Relaxed structures from a DFT study of these cases:
- an O vacancy with added F near the interface of amorphous HfO2 on amorphous InGaZnO4
- an O vacancy near the interface of amorphous HfO2 on amorphous InGaZnO4

They can include metastable forms and reference structures, such as a clean host or a free molecule. Learned potentials proposed many of the starting structures, and made any amorphous part.

A periodic cell (Ga20Hf40In20O159Zn20, charge -2), relaxed in r2SCAN:
259
Lattice="11 0 0 0 11 0 0 0 26.3517" pbc="T T T"
O 7.887 1.063 0.034
O 6.058 8.391 0.085
In 1.729 9.306 0.235
O 5.179 0.078 0.441
O 4.37 5.705 0.41
Ga 0.84 4.334 0.707
O 3.447 8.261 0.651
O 10.336 5.571 0.838
In 9.554 2.142 0.92
Zn 5.237 2.022 1.003
O 0.23 7.934 1.107
O 7.612 9.797 1.512
Zn 6.972 7.498 1.595
O 7.173 5.428 1.689
In 4.845 9.57 1.819
O 0.737 10.285 1.822
In 1.869 1.038 1.917
In 9.687 9.564 1.863
O 0.708 2.824 1.952
O 1.83 5.361 1.961
Zn 7.278 0.608 2.087
O 3.647 2.15 2.178
Ga 8.989 5.514 2.224
In 3.652 6.584 2.211
O 6.638 2.426 2.327
O 8.793 7.471 2.26
Ga 0.673 6.775 2.485
O 9.274 0.816 2.63
O 9.217 3.657 2.638
O 5.361 7.755 2.779
O 3.193 10.442 2.811
Zn 2.964 3.772 2.905
Zn 6.22 4.202 2.956
O 2.01 7.831 3.118
O 4.509 4.892 3.426
O 5.835 10.864 3.385
O 10.453 5.937 3.614
Ga 1.609 9.614 3.584
Zn 4.215 0.933 3.717
In 0.098 3.841 3.793
Zn 8.166 2.457 3.886
O 10.357 9.279 3.913
O 1.218 0.608 4.08
O 7.668 5.997 4.501
In 9.127 7.607 4.518
In 10.189 0.363 4.611
O 1.99 4.005 4.569
In 5.781 7.205 4.77
Ga 6.823 10.395 4.843
O 6.751 3.305 4.991
O 3.662 6.793 4.958
O 7.302 8.671 4.959
O 8.155 0.703 5.209
O 10.178 2.628 5.19
O 3.719 1.733 5.383
O 2.07 9.427 5.435
In 3.673 4.768 5.566
Ga 7.277 4.828 5.879
In 2.014 0.625 6.101
Zn 5.4 2.198 6.074
Ga 2.995 7.996 6.131
O 5.96 0.097 6.328
O 5.656 5.619 6.324
O 9.924 7.53 6.471
O 10.963 10.745 6.508
O 4.763 8.462 6.705
Zn 0.391 8.808 6.795
Ga 10.623 3.063 6.943
Ga 7.73 0.988 7.082
O 0.085 4.78 7.399
O 8.346 4.899 7.382
O 1.828 7.449 7.43
Ga 4.874 10.136 7.473
O 0.986 1.931 7.623
O 3.281 4.487 7.602
Ga 9.768 6.106 7.582
O 6.453 2.26 7.696
Zn 5.565 6.965 7.743
O 3.138 10.719 7.716
O 9.182 2.174 7.768
Zn 1.746 5.611 8.087
O 8.458 10.592 8.051
In 10.387 0.411 8.467
O 7.214 7.263 8.703
In 7.786 3.485 8.924
O 0.587 9.546 8.862
O 5.737 10.394 9.06
Zn 2.019 2.266 9.178
Ga 4.195 4.516 9.28
O 4.519 6.435 9.279
O 10.285 6.666 9.328
In 7.578 9.189 9.277
Ga 2.377 9.987 9.26
Zn 5.497 1.378 9.421
O 3.928 2.647 9.566
O 3.642 8.887 10.007
O 6.079 4.458 10.053
O 2.409 5.375 10.127
Ga 10.913 8.318 10.085
O 2.168 0.449 10.313
O 7.161 1.967 10.272
O 10.058 0.935 10.456
O 9.088 3.946 10.534
In 6.344 6.569 10.559
Ga 3.162 7.122 10.551
O 9.287 8.998 10.642
Ga 9.661 5.67 10.768
O 1.319 2.727 10.972
O 1.408 7.878 11.095
O 6.49 8.742 11.122
Ga 4.926 9.828 11.089
In 8.223 0.548 11.318
O 5.106 0.652 11.335
Zn 0.636 0.599 11.557
In 3.409 1.798 11.581
Ga 1.71 4.383 11.639
O 8.198 6.37 11.635
Zn 6.671 3.243 11.718
O 0.018 5.206 11.922
O 4.556 6.713 11.917
O 3.502 3.881 12.132
In 9.838 3.155 12.376
In 8.58 8.38 12.57
O 0.344 9.951 12.592
O 4.218 9.388 12.768
O 7.91 2.099 12.878
Ga 4.456 5.179 12.904
Ga 1.079 8.312 12.972
O 8.158 10.454 13.078
O 10.781 1.546 13.242
O 6.16 4.425 13.191
O 2.673 1.004 13.354
O 10.412 7.471 13.384
Zn 5.493 8.167 13.416
O 2.026 6.678 13.473
O 1.228 3.912 13.603
Zn 7.756 5.709 13.674
O 7.193 7.543 13.834
Zn 10.25 10.691 13.926
O 9.407 4.539 13.966
Hf 0.226 5.69 14.111
Zn 3.321 10.309 14.153
Hf 1.437 2.114 14.451
Hf 7.494 0.924 14.611
O 4.243 5.454 14.741
O 1.868 8.837 14.764
Hf 2.996 7.102 15.277
O 4.715 8.196 15.291
Hf 5.665 4.178 15.406
O 9.006 10.846 15.438
O 0.701 0.312 15.547
O 7.348 5.139 15.648
O 8.455 2.328 15.707
O 6.079 10.931 15.704
O 1.645 5.628 15.846
O 2.879 2.6 15.864
O 0.111 2.798 15.934
O 10.19 5.999 15.895
O 3.407 10.701 16.06
Hf 9.189 4.246 16.173
Hf 4.518 1.291 16.54
Hf 10.043 1.153 16.587
Hf 5.8 9.073 16.736
Hf 1.326 9.722 16.697
O 7.499 8.132 16.886
O 2.404 7.837 17.147
O 10.798 8.265 17.113
O 5.389 4.28 17.335
Hf 0.581 6.409 17.43
Hf 1.759 3.361 17.467
O 10.876 4.339 17.652
O 8.299 4.623 17.941
O 5.087 7.425 17.88
O 10.473 10.6 17.85
O 5.838 1.479 18.049
Hf 6.722 6.111 18.126
Hf 9.031 8.786 18.109
O 9.328 1.997 18.294
O 3.462 2.324 18.292
O 2.261 10.267 18.339
O 5.112 9.918 18.527
O 1.021 1.956 18.617
O 2.101 5.158 18.554
O 7.959 10.434 18.572
Hf 3.533 8.51 19.003
O 8.102 7.199 19.15
Hf 5.216 3.23 19.157
Hf 9.803 3.803 19.293
O 10.575 6.134 19.303
Hf 9.646 0.448 19.642
Hf 2.549 0.852 19.668
O 5.822 5.318 19.68
O 1.651 7.787 19.69
Hf 6.298 0.253 19.75
O 9.955 8.9 19.97
O 6.844 2.527 20.167
O 4.554 1.279 20.374
Hf 1.371 5.778 20.365
O 8.603 4.808 20.511
O 0.492 0.173 20.599
O 4.251 7.601 20.643
O 2.989 9.938 20.607
O 0.415 4.041 20.703
O 9.671 2.231 20.761
O 4.158 3.84 20.787
O 8.095 0.185 20.934
Hf 9.244 6.717 20.879
Hf 0.768 9.13 21.035
O 2.256 2.003 21.369
O 5.973 9.922 21.437
Hf 4.659 5.731 21.586
Hf 7.549 3.555 21.744
O 0.142 7.022 21.743
O 7.888 7.828 21.843
Hf 0.367 2.255 21.871
O 2.536 5.94 21.976
Hf 4.167 9.23 22.247
Hf 4.118 2.339 22.314
O 6.497 5.206 22.268
Hf 7.891 9.778 22.391
O 2.063 8.693 22.59
O 10.066 9.547 22.552
O 4.019 0.229 22.829
O 8.936 5.616 22.836
O 6.154 2.437 22.864
O 5.073 7.384 23.073
O 4.134 4.294 23.203
O 8.72 2.879 23.257
O 0.591 0.816 23.431
Hf 1.512 6.968 23.449
O 0.405 3.407 23.507
Hf 7.241 6.719 23.55
O 8.509 0.104 24
O 7.24 8.763 24.1
O 3.248 2.122 24.28
Hf 9.665 4.432 24.353
Hf 10.389 10.41 24.37
O 6.113 0.314 24.547
O 3.958 9.267 24.49
Hf 7.303 2.002 24.577
O 0.079 6.023 24.587
O 2.937 6.343 24.685
Hf 4.114 0.243 24.863
O 5.885 5.838 24.868
O 0.604 8.622 24.873
Hf 1.184 2.052 24.992
Hf 3.974 4.343 25.17
O 8.481 6.363 25.226
Hf 4.576 7.415 25.31
O 8.184 3.643 25.573
O 5.539 3.058 25.718
Hf 7.257 10.03 25.781
O 10.788 0.786 25.9
O 10.709 3.318 25.9
Hf 10.142 7.272 25.87
O 9.29 9.247 25.893
O 2.225 3.693 25.984
O 2.37 0.384 26.088
Zn 6.792 4.82 26.264

A periodic cell (Ga20Hf40In20O159Zn20, charge -1, net moment 1 μB), relaxed in r2SCAN:
259
Lattice="11 0 0 0 11 0 0 0 26.3517" pbc="T T T"
O 7.82 0.991 0.057
O 5.985 8.365 0.082
In 1.675 9.287 0.214
O 5.146 0.056 0.442
O 4.278 5.712 0.423
O 3.388 8.262 0.676
Ga 0.848 4.296 0.754
O 10.3 5.514 0.819
In 9.439 2.132 0.92
Zn 5.231 1.994 1.021
O 0.194 7.91 1.095
O 7.569 9.727 1.526
Zn 6.966 7.512 1.59
O 7.148 5.41 1.719
In 4.808 9.545 1.817
O 0.731 10.262 1.83
In 1.864 1.013 1.938
In 9.668 9.562 1.85
O 0.797 2.844 2.048
O 1.803 5.366 1.985
Zn 7.249 0.549 2.094
O 3.654 2.118 2.201
Ga 8.97 5.483 2.24
O 6.65 2.394 2.341
In 3.617 6.571 2.25
O 8.791 7.439 2.258
Ga 0.642 6.772 2.481
O 9.263 0.768 2.601
O 9.213 3.623 2.662
O 5.343 7.731 2.777
O 3.182 10.421 2.842
Zn 2.909 3.725 2.917
Zn 6.179 4.171 2.931
O 1.971 7.815 3.138
O 4.475 4.842 3.436
O 5.818 10.839 3.391
O 10.435 5.913 3.612
Ga 1.586 9.596 3.587
Zn 4.209 0.909 3.736
In 0.089 3.841 3.831
Zn 8.121 2.447 3.894
O 10.338 9.274 3.908
O 1.208 0.591 4.088
O 7.672 5.988 4.514
In 9.124 7.597 4.509
In 10.179 0.356 4.607
O 1.983 4.005 4.605
In 5.789 7.207 4.763
Ga 6.822 10.386 4.842
O 3.667 6.796 4.922
O 7.306 8.665 4.942
O 6.717 3.303 5.011
O 8.144 0.713 5.179
O 10.183 2.6 5.202
O 3.719 1.724 5.396
O 2.043 9.402 5.44
In 3.674 4.783 5.548
Ga 7.263 4.823 5.889
In 2.006 0.606 6.101
Zn 5.398 2.16 6.106
Ga 2.998 7.983 6.118
O 5.965 0.091 6.322
O 5.655 5.641 6.322
O 9.954 7.499 6.441
O 10.964 10.748 6.506
O 4.771 8.463 6.66
Zn 0.394 8.802 6.775
Ga 10.642 3.023 6.951
Ga 7.755 0.973 7.074
O 0.111 4.75 7.333
O 8.346 4.896 7.382
O 1.847 7.412 7.417
Ga 9.798 6.07 7.541
Ga 4.886 10.119 7.466
O 1.005 1.905 7.632
O 3.313 4.44 7.566
O 6.487 2.242 7.699
Zn 5.618 7.015 7.732
O 3.142 10.692 7.685
O 9.197 2.158 7.777
O 8.489 10.542 7.963
Zn 1.769 5.566 8.058
In 10.376 0.386 8.488
O 7.237 7.363 8.702
O 0.603 9.518 8.843
In 7.808 3.476 8.943
O 5.726 10.386 9.053
Zn 2.079 2.231 9.156
Ga 4.244 4.493 9.243
O 4.54 6.417 9.219
Ga 2.396 9.954 9.231
O 10.345 6.588 9.278
Zn 5.554 1.354 9.432
In 7.625 9.271 9.386
O 3.976 2.62 9.534
O 6.108 4.474 10.019
Ga 10.969 8.229 10.031
O 3.669 8.858 9.958
O 2.446 5.325 10.073
O 2.22 0.416 10.291
O 7.175 2.017 10.324
O 10.06 0.934 10.487
O 9.212 3.896 10.473
In 6.387 6.567 10.512
Ga 3.205 7.086 10.483
Ga 9.717 5.629 10.745
O 9.389 8.86 10.695
O 1.375 2.677 10.968
O 1.462 7.809 11.043
Ga 4.922 9.8 11.081
O 6.463 8.679 11.179
In 8.17 0.413 11.303
O 5.153 0.619 11.34
Zn 0.66 0.58 11.499
In 3.453 1.75 11.559
Ga 1.758 4.352 11.594
O 8.232 6.285 11.604
Zn 6.663 3.159 11.769
O 0.079 5.195 11.907
O 4.573 6.665 11.867
O 3.567 3.844 12.064
In 9.872 3.058 12.314
In 8.644 8.311 12.614
O 0.625 9.999 12.638
O 4.171 9.334 12.736
O 8.003 2.012 12.914
Ga 4.474 5.152 12.859
Ga 1.164 8.291 12.901
O 6.128 4.291 13.238
O 8.458 10.379 13.207
O 10.956 1.568 13.27
Zn 5.504 8.111 13.321
O 10.498 7.478 13.374
O 2.954 1.057 13.467
O 2.059 6.728 13.504
O 1.383 3.971 13.557
Zn 7.775 5.614 13.579
O 7.188 7.431 13.767
O 9.443 4.503 13.926
Zn 10.514 10.678 13.982
Hf 0.262 5.664 14.075
Zn 3.361 10.276 14.182
Hf 1.607 2.179 14.403
Hf 7.871 0.822 14.648
O 4.243 5.524 14.687
O 1.916 8.895 14.852
O 4.72 8.207 15.208
Hf 2.996 7.149 15.301
Hf 5.574 4.261 15.422
O 6.234 0.257 15.617
O 7.291 5.143 15.614
O 9.383 10.89 15.57
O 0.982 0.394 15.65
O 8.714 2.346 15.743
O 3.14 2.758 15.821
O 10.191 6.012 15.845
O 0.398 2.899 15.89
O 1.666 5.611 15.86
O 3.826 10.63 16.128
Hf 9.13 4.321 16.167
Hf 4.598 1.387 16.582
O 7.489 8.729 16.57
Hf 5.626 9.272 16.638
Hf 10.351 1.323 16.744
Hf 1.254 9.685 16.738
O 10.754 8.282 17.058
O 2.382 7.838 17.188
Hf 1.822 3.45 17.407
O 5.36 4.324 17.366
Hf 0.536 6.413 17.393
O 10.801 4.304 17.646
O 5.128 7.516 17.779
O 8.223 4.676 17.944
Hf 8.952 9.015 17.871
O 10.494 10.632 17.918
O 5.857 1.538 18.107
Hf 6.571 6.096 18.146
O 1.032 1.879 18.344
O 3.452 2.349 18.306
O 2.294 10.286 18.296
O 9.342 2.041 18.369
O 2.042 5.209 18.549
O 5.097 9.94 18.591
O 7.934 10.586 18.633
O 8.033 7.372 18.85
Hf 3.481 8.553 19.021
Hf 5.22 3.267 19.248
O 10.532 6.153 19.21
Hf 9.69 3.895 19.331
Hf 2.508 0.885 19.633
Hf 9.534 0.508 19.707
O 5.7 5.407 19.694
O 1.584 7.849 19.697
Hf 6.238 0.213 19.804
O 9.864 8.944 19.912
O 6.879 2.764 20.226
O 4.567 1.338 20.396
Hf 1.269 5.817 20.365
O 0.44 0.246 20.573
O 8.591 5.023 20.578
Hf 9.181 7.012 20.569
O 2.938 9.99 20.599
O 0.39 4.034 20.651
O 4.167 7.625 20.651
O 9.598 2.312 20.835
O 4.084 3.869 20.81
O 8.002 0.226 21.021
Hf 0.699 9.185 21.031
O 2.223 2.017 21.336
O 5.921 9.868 21.45
Hf 4.527 5.758 21.626
O -0.001 7.046 21.676
Hf 0.337 2.257 21.883
Hf 7.597 3.691 21.892
O 7.879 7.759 21.88
O 2.409 5.959 21.989
O 6.349 5.253 22.24
Hf 4.091 2.361 22.332
Hf 4.084 9.239 22.272
Hf 7.835 9.747 22.426
O 10.021 9.566 22.508
O 1.974 8.704 22.566
O 3.994 0.231 22.827
O 6.125 2.515 22.905
O 8.614 5.282 23.101
O 4.967 7.388 23.109
O 4.023 4.304 23.232
O 0.561 0.797 23.431
O 8.709 2.731 23.373
O 0.382 3.378 23.546
Hf 1.386 6.985 23.458
Hf 7.136 6.672 23.575
O 8.453 0.018 24.035
O 7.169 8.726 24.099
O 3.21 2.094 24.28
Hf 9.673 4.273 24.44
Hf 10.345 10.389 24.372
O 6.074 0.269 24.527
O 10.907 6.021 24.521
O 3.853 9.272 24.508
Hf 7.222 1.972 24.618
O 2.801 6.391 24.702
Hf 4.083 0.237 24.873
O 5.773 5.777 24.877
O 0.534 8.598 24.862
Hf 1.178 1.988 25.024
Hf 3.971 4.312 25.207
Hf 4.469 7.401 25.332
O 8.303 6.448 25.375
O 5.495 2.989 25.712
O 8.189 3.554 25.722
Hf 7.215 9.981 25.782
O 10.751 0.719 25.901
Hf 10.049 7.234 25.894
O 9.251 9.228 25.915
O 10.735 3.218 25.993
O 2.213 3.662 26.006
O 2.339 0.383 26.11
Zn 6.902 4.939 26.229

A periodic cell (Ga20Hf40In20O159Zn20, charge +1, net moment 1 μB), relaxed in r2SCAN:
259
Lattice="11 0 0 0 11 0 0 0 26.3517" pbc="T T T"
O 7.904 1.01 0.064
O 6.086 8.357 0.101
In 1.752 9.271 0.263
O 4.419 5.679 0.449
O 5.202 0.061 0.476
Ga 0.882 4.32 0.728
O 3.475 8.234 0.687
In 9.552 2.143 0.904
O 10.369 5.556 0.876
Zn 5.259 2.001 1.021
O 0.236 7.924 1.129
O 7.632 9.756 1.536
Zn 7.003 7.481 1.606
O 7.2 5.406 1.7
In 4.869 9.551 1.841
In 1.895 1.028 1.909
In 9.711 9.557 1.862
O 0.764 10.271 1.852
O 0.767 2.832 1.994
O 1.859 5.359 1.986
Zn 7.29 0.58 2.075
O 3.671 2.143 2.196
Ga 9.013 5.495 2.248
In 3.665 6.582 2.226
O 8.816 7.446 2.291
O 6.646 2.407 2.369
Ga 0.683 6.763 2.499
O 9.285 0.818 2.629
O 9.239 3.642 2.658
O 5.391 7.735 2.788
O 3.219 10.435 2.831
Zn 2.964 3.753 2.918
Zn 6.207 4.2 2.928
O 2.012 7.823 3.15
O 5.86 10.852 3.409
O 4.513 4.88 3.469
O 10.475 5.922 3.644
Ga 1.629 9.615 3.583
Zn 4.243 0.926 3.714
In 0.123 3.841 3.796
Zn 8.146 2.456 3.865
O 10.357 9.295 3.927
O 1.237 0.634 4.082
O 7.689 6.016 4.531
In 9.147 7.618 4.516
In 10.201 0.392 4.579
O 2.01 4.023 4.599
In 5.826 7.223 4.767
Ga 6.848 10.41 4.867
O 6.765 3.324 5.009
O 3.716 6.861 4.956
O 7.324 8.686 4.999
O 8.171 0.731 5.216
O 10.22 2.643 5.203
O 3.747 1.75 5.374
O 2.088 9.468 5.439
In 3.669 4.846 5.55
Ga 7.279 4.846 5.893
In 2.029 0.662 6.079
Zn 5.418 2.216 6.057
Ga 3.03 8.051 6.128
O 5.982 0.134 6.346
O 5.66 5.645 6.331
O 9.946 7.549 6.465
O 10.973 10.761 6.468
O 4.77 8.535 6.736
Zn 0.42 8.823 6.756
Ga 10.653 3.087 6.942
Ga 7.719 1.044 7.081
O 0.088 4.8 7.432
O 8.349 4.95 7.395
O 1.844 7.465 7.388
Ga 4.87 10.209 7.497
O 1.014 1.954 7.606
O 3.303 4.527 7.572
Ga 9.786 6.138 7.58
O 9.191 2.214 7.746
O 6.452 2.332 7.681
Zn 5.563 7.015 7.724
O 3.135 10.794 7.72
O 8.433 10.64 8.042
Zn 1.758 5.648 8.065
In 10.396 0.41 8.378
O 7.188 7.343 8.695
O 0.611 9.575 8.823
In 7.817 3.513 8.905
O 5.707 10.507 9.092
Zn 2.011 2.301 9.19
Ga 4.21 4.586 9.246
O 4.513 6.493 9.261
O 10.261 6.726 9.324
In 7.533 9.268 9.265
Ga 2.374 10.061 9.267
Zn 5.463 1.483 9.479
O 3.912 2.755 9.616
O 6.102 4.521 10.018
O 3.644 8.967 10.006
O 2.394 5.476 10.075
Ga 10.899 8.388 10.063
O 7.198 1.971 10.211
O 2.179 0.519 10.33
O 10.164 0.947 10.328
In 6.303 6.663 10.543
Ga 3.148 7.211 10.542
O 9.022 4.015 10.59
O 9.267 9.092 10.579
Ga 9.618 5.742 10.759
O 1.317 2.837 10.95
O 1.387 7.963 11.082
O 6.463 8.849 11.104
Ga 4.905 9.957 11.1
In 8.407 0.72 11.293
O 5.039 0.795 11.39
Zn 0.647 0.591 11.558
Zn 6.749 3.374 11.633
Ga 1.665 4.518 11.552
O 8.161 6.493 11.586
In 3.329 1.932 11.666
O 10.996 5.306 11.908
O 4.537 6.795 11.897
O 3.352 4.017 12.258
In 9.87 3.321 12.483
In 8.573 8.49 12.514
O 0.224 9.966 12.586
O 7.909 2.215 12.787
O 4.192 9.528 12.779
Ga 4.405 5.295 12.942
Ga 1.044 8.37 12.979
O 8.111 10.56 12.973
O 10.661 1.521 13.069
O 6.14 4.516 13.146
O 2.498 1.125 13.406
O 2.01 6.715 13.428
O 10.357 7.542 13.384
Zn 5.471 8.323 13.438
Zn 7.68 5.88 13.592
O 0.886 3.893 13.699
O 7.178 7.69 13.811
O 9.219 4.744 13.935
Zn 10.113 10.784 13.905
Hf 0.194 5.793 14.139
Zn 3.246 10.421 14.171
Hf 7.232 1.034 14.431
Hf 1.159 2.094 14.541
O 1.869 8.887 14.734
O 4.332 5.557 14.772
Hf 3.031 7.173 15.247
Hf 5.804 4.135 15.308
O 4.713 8.35 15.299
O 8.678 0.091 15.391
O 7.467 2.787 15.429
O 0.472 0.272 15.525
O 5.87 0.06 15.601
O 10.311 2.622 15.616
O 1.629 5.771 15.763
O 7.138 5.422 15.935
O 10.156 5.957 15.934
O 2.437 2.553 16.023
Hf 9.096 4.237 16.072
O 3.194 10.827 16.097
Hf 4.436 1.339 16.607
Hf 9.851 0.984 16.676
Hf 1.378 9.752 16.728
Hf 5.856 9.107 16.764
O 4.911 3.445 16.89
O 7.598 8.221 16.88
O 2.467 7.865 17.145
O 10.848 8.227 17.117
Hf 0.624 6.366 17.415
O 0.058 4.172 17.505
Hf 1.92 3.341 17.786
O 5.205 7.434 17.801
O 8.49 4.614 17.906
Hf 6.959 6.214 17.927
O 10.592 10.568 17.886
O 5.856 1.312 18.06
Hf 9.139 8.782 18.153
O 9.282 1.955 18.309
O 3.447 2.075 18.429
O 2.286 10.217 18.413
O 8.075 10.471 18.539
O 2.201 5.228 18.592
O 5.143 9.851 18.565
O 0.971 2 18.874
O 5.938 4.983 19.008
Hf 3.586 8.427 19.01
Hf 5.3 3.093 19.102
O 8.23 7.195 19.149
Hf 9.944 3.736 19.224
O 10.628 6.029 19.268
Hf 9.72 0.404 19.727
O 1.658 7.78 19.708
Hf 6.344 0.187 19.801
Hf 2.581 0.727 19.806
O 10.006 9.001 19.999
O 6.894 2.404 20.174
Hf 1.414 5.809 20.4
O 4.621 1.184 20.464
O 8.676 4.697 20.457
O 4.252 7.381 20.593
O 0.578 0.134 20.701
O 0.485 4.044 20.717
O 3.082 9.832 20.653
O 9.725 2.202 20.779
O 4.338 3.825 20.778
Hf 9.276 6.578 20.89
O 8.149 0.113 20.967
Hf 0.794 9.083 21.093
O 2.338 2.01 21.436
O 6.024 9.82 21.466
Hf 7.614 3.487 21.716
Hf 4.586 5.665 21.747
O 0.144 6.995 21.744
O 7.97 7.75 21.849
Hf 0.434 2.26 21.879
O 6.525 5.196 22.116
O 2.497 5.853 22.074
Hf 4.192 2.288 22.338
Hf 4.212 9.2 22.306
Hf 7.957 9.695 22.414
O 2.106 8.633 22.631
O 10.116 9.496 22.601
O 8.939 5.51 22.822
O 4.06 0.176 22.867
O 6.21 2.421 22.89
O 5.083 7.332 23.103
O 8.751 2.83 23.279
O 4.15 4.243 23.252
O 0.622 0.8 23.46
O 0.443 3.387 23.533
Hf 7.263 6.652 23.53
Hf 1.523 6.934 23.52
O 8.537 0.046 24.029
O 7.275 8.685 24.108
O 3.303 2.075 24.321
Hf 9.7 4.372 24.369
Hf 10.43 10.392 24.399
O 3.993 9.225 24.531
O 6.143 0.268 24.571
Hf 7.341 1.949 24.589
O 0.077 5.989 24.612
O 2.958 6.314 24.738
Hf 4.145 0.206 24.907
O 5.907 5.768 24.857
O 0.625 8.586 24.911
Hf 1.226 2.026 25.011
Hf 4.023 4.298 25.231
O 8.498 6.289 25.222
Hf 4.612 7.375 25.341
O 8.253 3.56 25.635
O 5.59 3.027 25.749
Hf 7.291 9.981 25.79
O 10.816 0.774 25.935
O 10.766 3.304 25.928
Hf 10.144 7.236 25.895
O 9.314 9.214 25.921
O 2.278 3.654 26.035
O 2.394 0.344 26.122
Zn 6.873 4.799 26.255
